Relaxed structures: amorphous B50C50 at 2.332 g/cm³

A learned potential made each cell by melting and quenching, and DFT then relaxed it at 0 K.

A cell of the glass, at a fixed density (B50C50), relaxed in r2SCAN+rVV10:
100
Lattice="9.3313 0 0 0 9.3313 0 0 0 9.3313" pbc="T T T"
C 1.216 3.559 0.108
C 6.484 0.189 0.251
B 7.467 1.345 0.522
B 9.178 3.002 0.524
C 4.633 4.084 0.495
C 2.262 5.73 0.47
B 7.2 3.146 0.633
B 5.267 1.047 0.714
C 6.015 4.153 0.722
C 1.011 9.308 0.821
C 2.388 0.514 0.896
B 4.1 7.256 1.027
B 6.616 8.194 1.041
C 8.034 7.489 1.105
C 1.98 4.353 1.167
C 8.067 5.921 1.188
B 3.437 3.884 1.538
B 6.699 5.261 1.539
C 2.619 6.841 1.586
B 2.106 8.331 1.613
C 5.362 7.713 1.794
C 7.495 2.108 1.97
C 8.603 3.033 1.965
B 2.586 0.996 2.326
C 5.087 1.114 2.315
C 0.603 8.885 2.256
B 8.781 7.834 2.447
B 1.174 4.684 2.476
B 8.959 5.613 2.506
B 1.78 6.286 2.845
B 5.268 8.922 2.79
C 3.819 1.786 2.858
B 6.312 1.943 2.927
C 3.918 3.359 2.922
C 9.148 3.972 2.983
C 6.143 5.331 3.015
B 5.527 6.787 3.051
C 1.491 0.23 3.164
B 5.273 4.071 3.59
C 8.376 6.915 3.787
C 1.9 4.943 3.995
B 7.348 5.585 3.991
C 5.553 7.973 4.138
B 0.777 3.782 4.201
B 3.279 4.222 4.158
C 6.077 2.741 4.289
C 1.658 6.487 4.336
B 3.621 2.159 4.416
B 7.083 7.863 4.488
B 1.739 0.311 4.701
C 4.488 4.607 4.932
B 0.204 6.764 4.871
C 5.046 1.974 5
B 4.639 8.885 5.004
C 3.1 8.673 5.06
C 2.358 1.75 5.246
B 7.22 3.253 5.224
B 2.63 7.219 5.291
C 1.173 2.703 5.442
C 7.486 4.831 5.367
C 7.569 8.646 5.695
B 6.981 0.739 5.917
C 5.391 0.851 5.859
B 9.329 1.628 5.891
C 0.635 0.204 6.108
C 7.847 2.048 6.091
C 4.913 5.175 6.065
B 2.579 0.447 6.201
B 8.997 8.273 6.156
B 8.66 5.195 6.264
B 6.352 5.532 6.332
C 0.036 6.67 6.493
C 2.764 6.591 6.711
C 1.058 3.272 6.778
B 3.655 5.268 6.943
C 9.189 4.082 7.215
B 7.11 8.159 7.158
B 8.264 2.752 7.425
B 1.364 6.449 7.354
C 6.671 6.562 7.418
B 5.209 0.711 7.491
B 1.177 9.309 7.61
B 8.208 6.908 7.691
C 2.738 9.149 7.681
B 3.241 7.625 7.786
C 3.358 4.11 7.889
B 1.952 3.407 8.059
B 5.613 7.377 8.188
C 6.163 8.964 8.153
B 0.504 4.621 8.512
C 4.504 1.529 8.716
B 4.179 3.056 8.672
C 1.114 6.048 8.844
C 4.233 6.953 8.821
B 3.18 0.688 8.896
C 8.107 2.365 8.895
C 0.382 9.045 8.931
B 3.642 5.439 9.026
B 8.638 7.984 9.013
B 8.894 6.221 9.217

A cell of the glass, at a fixed density (B50C50), relaxed in r2SCAN+rVV10:
100
Lattice="9.3313 0 0 0 9.3313 0 0 0 9.3313" pbc="T T T"
B 0.07 2.509 0.005
B 2.66 1.94 0.102
C 4.25 1.957 0.311
C 0.106 5.419 0.263
C 1.706 3.233 0.396
B 7.551 3.494 0.423
B 1.384 6.303 0.464
B 8.639 8.028 0.537
C 6.116 4.074 0.835
C 6.136 9.27 0.924
C 9.077 0.116 1.02
B 4.79 3.235 1.103
B 4.694 0.638 1.151
C 2.11 0.228 1.341
B 2.443 4.301 1.388
C 6.645 6.551 1.375
B 7.572 0.4 1.543
C 8.456 3.119 1.627
B 8.942 4.757 1.636
B 8.337 6.729 1.552
C 2.123 5.834 1.739
B 0.749 3.017 1.761
C 3.457 0.007 1.956
C 0.897 0.156 2
B 6.24 7.948 1.968
C 3.765 3.924 2.135
B 6.507 5.131 2.052
C 3.32 6.448 2.535
B 4.386 5.33 2.657
B 3.691 7.936 2.67
C 8.965 5.976 2.823
C 7.906 2.472 2.942
C 7.688 0.943 3.04
B 1.103 5.645 2.99
C 1.034 3.016 3.244
C 0.797 0.173 3.413
C 3.631 3.532 3.549
C 7.002 4.922 3.517
C 6.097 8.189 3.554
B 3.409 9.32 3.663
B 6.461 0.38 3.836
C 5.492 5.074 3.797
C 8.807 0.317 3.928
B 9.086 2.913 4.042
B 7.356 3.48 4.022
C 8.012 5.945 4.079
B 2.231 3.346 4.182
B 3.03 6.134 4.165
C 1.961 0.049 4.285
C 4.822 3.768 4.328
C 1.826 5.215 4.347
B 7.361 7.451 4.257
B 4.565 8.1 4.274
B 5.908 2.696 4.801
C 5.718 1.147 4.924
B 8.541 8.446 4.922
C 4.315 0.538 4.989
B 2.762 1.226 5.117
B 5.123 5.789 5.151
C 3.987 6.855 5.196
B 8.624 3.714 5.535
C 8.805 5.386 5.536
B 8.985 0.753 5.693
B 0.457 2.355 5.685
C 2.109 2.553 5.686
B 1.008 5.152 5.663
B 1.654 8.804 5.753
B 6.871 3.677 5.869
B 5.088 3.721 5.967
C 0.226 8.38 6.042
C 5.955 5.154 6.346
B 6.377 0.951 6.396
B 3.096 7.166 6.428
B 4.093 0.113 6.516
B 2.765 3.549 6.742
C 7.87 1.164 6.792
C 2.801 8.699 6.84
B 8.113 2.783 6.933
C 8.389 6.025 6.905
B 6.846 6.262 7.062
C 1.764 4.811 7.17
B 8.879 7.516 7.164
C 4.291 3.333 7.283
C 5.292 0.58 7.498
C 2.267 6.242 7.454
B 5.174 4.579 7.724
B 8.458 0.343 7.99
B 4.667 1.965 8.099
B 8.685 5.093 8.241
C 6.551 7.395 8.216
C 8.458 3.486 8.34
B 2.245 8.578 8.283
C 8.049 8.158 8.405
B 0.941 4.201 8.564
C 1.951 7.051 8.574
B 5.973 8.877 8.604
C 5.78 5.067 9.028
C 0.241 0.904 9.093
C 1.866 0.565 9.184
C 6.29 6.345 9.277

A cell of the glass, at a fixed density (B50C50), relaxed in r2SCAN+rVV10:
100
Lattice="9.3313 0 0 0 9.3313 0 0 0 9.3313" pbc="T T T"
C 3.998 1.042 0.131
B 8.933 8.1 0.14
B 9.26 2.346 0.258
B 1.564 1.935 0.388
C 8.904 6.58 0.511
C 3.558 4.631 0.581
C 9.127 3.908 0.697
B 5.376 1.204 0.759
C 8.227 1.225 0.845
B 2.783 3.348 0.831
B 6.292 4.361 1.028
C 2.815 0.988 1.112
B 5.717 6.237 1.097
C 8.221 9.098 1.178
B 0.985 6.641 1.345
C 2.296 7.617 1.281
B 7.667 6.047 1.412
B 6.95 1.852 1.563
B 7.944 4.367 1.667
B 2.085 9.099 1.717
C 2.434 2.243 1.824
B 4.63 5.08 1.752
B 6.82 8.65 1.754
C 5.981 0.611 2.051
C 6.863 3.263 2.263
B 0.313 4.249 2.255
C 6.607 7.125 2.253
C 1.141 5.523 2.404
B 9.088 8.855 2.496
B 2.978 7.06 2.652
B 1.19 1.933 2.768
B 5.069 6.432 2.801
C 1.051 0.3 2.892
C 2.15 5.888 3.239
B 8.204 3.717 3.312
B 5.398 0.531 3.437
C 0.328 3.08 3.431
C 7.595 6.918 3.427
C 8.719 7.722 3.503
B 6.171 3.276 3.738
B 4.874 4.626 3.653
C 4.144 7.4 3.803
C 4.525 8.755 4.165
C 1.29 9.08 4.334
C 5.831 1.767 4.472
C 3.66 4.314 4.523
C 7.612 4.419 4.618
C 2.565 5.328 4.555
B 7.34 6.05 4.722
B 0.44 7.78 4.694
C 7.07 1.321 4.919
B 0.642 3.548 4.994
B 6.072 4.553 4.959
B 3.634 6.455 5.092
B 2.392 0.258 5.328
C 3.994 0.017 5.404
B 0.336 0.547 5.415
C 8.188 1.038 5.461
C 1.471 4.867 5.511
B 4.704 1.453 5.705
B 3.389 3.3 5.72
B 8.516 3.853 5.729
C 6.967 6.878 6.024
C 1.926 3.521 6.107
C 0.506 7.075 6.156
B 5.643 6.153 6.347
C 1.496 0.864 6.433
C 5.768 4.6 6.521
C 4.203 6.787 6.516
B 0.991 2.319 6.623
C 1.004 5.856 6.554
B 3.744 8.257 6.648
C 4.238 2.38 6.831
C 7.402 7.96 6.787
B 7.719 1.808 6.904
C 8.075 3.378 7.102
B 8.946 8.02 7.055
B 4.653 3.867 7.306
B 6.739 3.931 7.577
C 9.099 2.442 7.661
B 1.735 3.774 7.704
B 1.533 9.227 7.707
B 6.595 8.9 7.835
C 6.932 1.087 8.047
C 1.175 5.196 7.963
C 2.855 8.477 7.956
B 4.101 6.269 8.08
B 3.581 2.006 8.217
C 0.095 8.973 8.261
B 8.595 1.021 8.353
C 4.017 4.767 8.453
C 5.501 8.239 8.642
B 4.128 9.048 8.633
C 2.339 2.76 8.676
B 2.634 5.56 8.748
C 6.344 3.472 9.011
B 2.938 7.314 9.119
C 6.403 2.059 9.166
B 0.147 5.204 9.167
C 5.092 7.028 9.162

A cell of the glass, at a fixed density (B50C50), relaxed in r2SCAN+rVV10:
100
Lattice="9.3313 0 0 0 9.3313 0 0 0 9.3313" pbc="T T T"
C 6.027 7.203 0.1
B 2.388 3.392 0.217
C 7.032 1.804 0.297
C 5.525 1.665 0.408
B 6.953 5.924 0.447
B 1.524 5.699 0.49
C 8.957 7.562 0.518
B 4.046 1.13 0.804
B 5.876 4.129 0.785
C 7.887 0.709 0.883
B 3.74 8.319 0.906
B 0.153 0.96 1.036
C 5.127 7.617 1.1
C 6.313 2.74 1.281
C 2.467 2.967 1.75
C 6.311 5.29 1.748
C 8.58 7.133 1.845
C 2.546 7.73 1.759
C 3.247 1.835 2.042
C 1.117 5.312 1.994
B 5.135 6.302 2.12
B 7.384 0.123 2.229
B 1.52 8.695 2.22
B 2.513 6.221 2.261
C 0.653 0.483 2.429
B 1.266 3.765 2.47
C 9.282 6.097 2.492
B 5.687 7.91 2.623
C 7.555 7.946 2.586
B 6.108 2.442 2.775
C 3.829 5.586 2.823
C 6.489 1.008 3.242
B 6.491 4.933 3.234
C 0.136 2.975 3.326
C 3.25 1.331 3.405
C 4.074 4.265 3.439
B 0.083 1.415 3.524
C 5.411 9.224 3.572
C 5.453 3.74 3.723
B 4.562 6.7 3.741
B 8.724 5.648 3.845
B 7.101 7.405 3.916
C 3.998 0.236 3.984
B 2.753 3.668 4.11
C 7.248 5.879 4.3
B 7.377 0.427 4.436
C 2.581 2.117 4.421
C 8.886 3.652 4.382
C 6.338 8.655 4.707
C 8.827 0.812 4.943
C 0.248 4.893 4.892
B 3.329 8.432 4.851
B 1.783 4.792 4.971
C 1.769 8.261 5.099
B 0.842 0.134 5.18
C 4.369 7.165 5.197
B 5.546 3.252 5.301
B 3.623 1.153 5.503
B 7.875 3.155 5.497
B 5.814 7.656 5.638
B 1.881 1.709 5.764
B 7.155 5.4 5.789
B 1.333 6.948 5.894
C 8.277 1.766 6.005
C 4.799 2.116 5.987
C 6.636 3.977 6.183
C 2.306 5.68 6.205
B 2.268 0.047 6.263
B 9.08 5.273 6.35
B 3.669 6.344 6.312
C 0.021 6.965 6.772
C 6.732 7.175 6.816
B 8.141 7.949 6.933
B 1.258 2.766 7.065
C 8.018 1.393 7.332
B 4.296 1.812 7.253
B 7.855 6.045 7.273
C 0.395 4.114 7.363
B 1.745 4.905 7.531
C 8.433 9.288 7.722
B 6.592 3.802 7.803
C 4.206 6.609 7.775
C 2.07 8.732 7.772
B 1.083 7.506 7.905
B 5.684 7.17 7.971
B 0.631 0.157 8.117
B 3.51 7.892 8.211
C 7.584 2.439 8.338
B 8.471 3.874 8.358
B 4.024 5.196 8.515
B 3.277 1.719 8.567
C 1.753 2.323 8.593
C 7.653 5.172 8.59
C 5.129 4.084 8.717
B 3.354 0.019 8.852
B 4.647 2.628 8.863
C 2.543 4.839 8.931
C 0.897 1.302 9.071
C 0.729 6.914 9.258
B 8.283 8.848 9.258

A cell of the glass, at a fixed density (B50C50), relaxed in r2SCAN+rVV10:
100
Lattice="9.3313 0 0 0 9.3313 0 0 0 9.3313" pbc="T T T"
C 0.788 5.895 -0.001
B 1.268 0.978 0.176
B 6.604 4.132 0.292
B 9.018 6.981 0.303
C 9.284 1.913 0.372
B 5.749 1.104 0.508
C 2.593 4.315 0.669
B 6.954 9.295 0.681
B 2.301 5.868 0.815
B 1.048 4.585 0.909
B 3.811 3.398 1.034
C 1.823 0.445 1.579
C 5.161 6.53 1.551
B 1.447 8.261 1.649
C 9.265 7.816 1.665
C 0.032 2.449 1.833
C 2.514 7.102 1.765
C 5.472 1.623 1.936
C 6.508 4.184 1.908
B 4.008 7.506 1.937
B 6.521 7.117 2.026
B 3.215 0.796 2.133
C 3.984 2.202 2.101
C 0.483 3.791 2.087
C 6.8 8.683 2.179
B 5.183 5.084 2.272
B 8.367 8.871 2.432
B 6.386 2.753 2.485
C 5.623 0.308 2.691
B 1.015 1.328 2.66
C 7.64 6.294 2.738
C 8.889 6.838 2.763
C 4.246 8.984 2.761
B 7.247 4.889 3.136
B 8.59 2.1 3.33
B 2.096 6.769 3.347
C 8.958 0.517 3.481
B 3.75 3.102 3.46
C 0.725 4.058 3.455
C 4.303 4.645 3.523
C 7.041 2.576 3.869
C 0.501 6.667 3.88
B 6.529 9.087 3.912
C 4.236 8.205 4
B 1.373 5.274 4.131
B 3.12 5.589 4.132
B 1.071 0.396 4.212
C 1.585 1.837 4.248
C 0.376 2.869 4.313
C 6.958 4.015 4.545
B 1.506 8.116 4.471
B 5.475 4.659 4.634
C 5.524 8.095 4.611
B 6.631 1.335 4.723
C 2.934 2.529 4.7
B 3.111 7.412 4.668
B 8.123 0.201 4.906
C 0.205 7.481 5.051
C 2.238 5.131 5.538
B 5.996 6.884 5.454
C 8.328 8.019 5.493
B 4.127 1.99 5.735
B 9.06 3.128 5.731
C 5.495 1.125 5.799
B 2.514 3.622 5.806
C 7.743 4 5.809
B 3.663 6.038 5.785
C 5.166 5.602 5.864
B 4.953 8.985 5.909
C 7.334 7.16 6.159
C 3.064 7.366 6.401
B 8.445 1.172 6.463
B 2.082 6.264 6.795
C 0.103 2.361 6.995
C 3.941 2.738 7.047
C 4.034 8.325 7.103
C 7.308 4.552 7.151
B 5.771 5.071 7.197
B 6.079 1.019 7.255
C 2.625 3.241 7.349
B 7.783 6.179 7.267
B 1.542 1.967 7.395
C 7.574 0.807 7.662
B 6.607 7.498 7.709
B 3.493 0.294 7.926
C 2.087 0.815 8.201
C 1.616 5.674 8.156
B 4.812 2.601 8.286
C 5.063 7.68 8.255
C 4.962 1.032 8.437
B 8.771 2.78 8.443
B 2.33 4.326 8.435
C 7.633 3.864 8.463
C 8.007 7.11 8.484
B 7.584 8.724 8.52
C 5.155 5.036 8.617
B 5.725 8.933 8.871
B 7.986 1.04 9.203
B 5.029 6.419 9.241
C 4.958 3.763 9.283

A cell of the glass, at a fixed density (B50C50), relaxed in r2SCAN+rVV10:
100
Lattice="9.3313 0 0 0 9.3313 0 0 0 9.3313" pbc="T T T"
C 4.703 0.794 0.012
C 9.177 0.676 0.104
C 1.783 7.478 0.245
C 2.406 8.828 0.426
B 8.885 3.29 0.567
C 8.35 4.784 0.559
B 6.688 4.589 0.673
B 1.27 0.48 0.945
C 6.203 8.318 1.348
B 5.457 0.413 1.371
B 2.497 2.499 1.39
C 8.663 7.219 1.48
B 4.264 5.262 1.569
B 0.941 7.294 1.605
B 8.953 1.001 1.685
C 5.832 5.403 1.742
B 8.452 5.672 1.854
C 9.118 2.643 1.999
B 7.654 8.298 2.038
B 5.775 7.014 2.143
B 1.129 1.695 2.203
C 5.682 1.353 2.598
C 3.433 2.573 2.636
B 2.668 1.125 2.832
C 8.1 0.179 2.867
C 4.891 2.548 2.912
B 8.288 3.415 3.139
C 3.559 5.435 3.127
C 1.689 7.283 3.061
B 7.1 1.333 3.205
B 6.504 5.613 3.16
C 3.152 7.849 3.223
C 3.464 9.224 3.203
C 8.102 5.029 3.281
C 4.164 6.809 3.362
B 2.062 5.789 3.551
B 4.84 0.416 3.671
C 5.683 6.873 3.775
C 9.109 9.215 3.837
C 3.052 3.229 3.923
C 5.172 3.483 3.929
B 0.491 7.854 4.018
B 1.402 1.501 4.073
C 7.489 2.471 4.165
C 3.957 4.343 4.251
B 9.063 5.694 4.336
C 1.204 5.146 4.677
C 0.217 0.854 4.8
C 2.161 2.608 4.776
B 6.364 3.303 4.813
B 8.705 2.215 5.037
C 8.875 7.116 5.02
B 6.039 7.924 4.972
C 5.366 0.084 5.093
B 1.195 3.798 5.474
B 3.889 4.71 5.915
B 7.768 7.884 5.906
B 4.672 8.322 5.965
C 9.163 3.28 6.095
B 2.049 5.437 6.174
B 5.295 1.122 6.333
C 6.424 3.893 6.258
B 0.276 0.528 6.364
B 2.627 2.476 6.352
B 9.125 6.512 6.488
B 8.013 4.225 6.554
B 6.056 7.397 6.604
C 5.257 4.848 6.737
C 3.404 8.318 6.82
C 2.725 4.05 6.859
B 6.535 5.755 6.859
B 2.673 6.946 6.949
B 2.867 0.488 6.961
C 3.951 1.639 6.952
C 8.556 8.788 6.985
B 7.949 0.885 7.111
C 1.516 1.299 7.075
B 9.263 2.129 7.199
C 8.04 5.614 7.215
C 1.152 6.349 7.164
C 6.541 1.399 7.346
B 6.455 2.95 7.658
C 5.685 8.089 8.029
B 5.776 0.374 8.248
C 1.76 6.83 8.31
C 4.149 7.946 8.323
B 1.403 2.03 8.44
B 5.076 4.699 8.379
B 2.978 4.066 8.483
B 3.882 1.882 8.558
B 8.71 8.695 8.572
B 8.247 5.865 8.746
B 3.358 6.588 8.69
C 9.186 2.186 8.805
C 6.146 3.742 8.893
C 2.627 2.69 9.19
C 3.829 5.189 9.263
C 8.192 7.347 9.293
B 6.637 7.82 9.273
C 3.671 9.018 9.254
